Relaxed surfaces of TaNbTe4 (P1)

Miller indices refer to the conventional cell with roughly a = 7.4 Å, b = 7.8 Å, c = 9.9 Å, alpha = 110.3°, beta = 100.7°, gamma = 103.5°. A slab's termination, or an adsorbate's site, needn't be the most stable one. Unless it was free, the lattice is the bulk crystal's, which may come from another functional.

A (010) slab (6 Nb, 6 Ta and 24 Te atoms), relaxed in r2SCAN+rVV10 with the first 12 atoms held:
36
Lattice="7.3284 0 0 1.832 9.7054 0 0 0 25.6515" pbc="T T F"
Te 1.827 0.483 10.873
Te 5.491 0.486 10.876
Te 1.826 6.83 11.363
Te 5.491 6.833 11.362
Te 3.665 3.785 11.458
Te 7.317 3.784 11.459
Te 3.656 1.275 14.194
Te 7.323 1.275 14.193
Te 3.657 7.925 14.303
Te 7.322 7.943 14.296
Te 1.828 4.587 14.789
Te 5.487 4.587 14.787
Te 3.66 7.908 7.441
Te 7.322 7.908 7.442
Te 1.827 4.842 7.53
Te 5.491 4.825 7.538
Te 3.662 1.507 8.019
Te 7.32 1.508 8.018
Nb 1.828 8.616 9.381
Nb 5.49 8.613 9.38
Nb 1.827 3.078 9.55
Ta 5.491 3.061 9.548
Ta 7.328 5.849 9.459
Ta 3.654 5.851 9.459
Nb 1.826 1.989 16.108
Nb 5.491 1.991 16.107
Ta 1.821 8.937 16.2
Ta 5.495 8.935 16.199
Ta 3.66 6.14 16.28
Nb 7.319 6.156 16.275
Te 7.321 3.561 17.649
Te 3.658 3.564 17.655
Te 1.826 0.23 18.129
Te 5.49 0.229 18.132
Te 1.831 6.856 18.206
Te 5.484 6.858 18.211
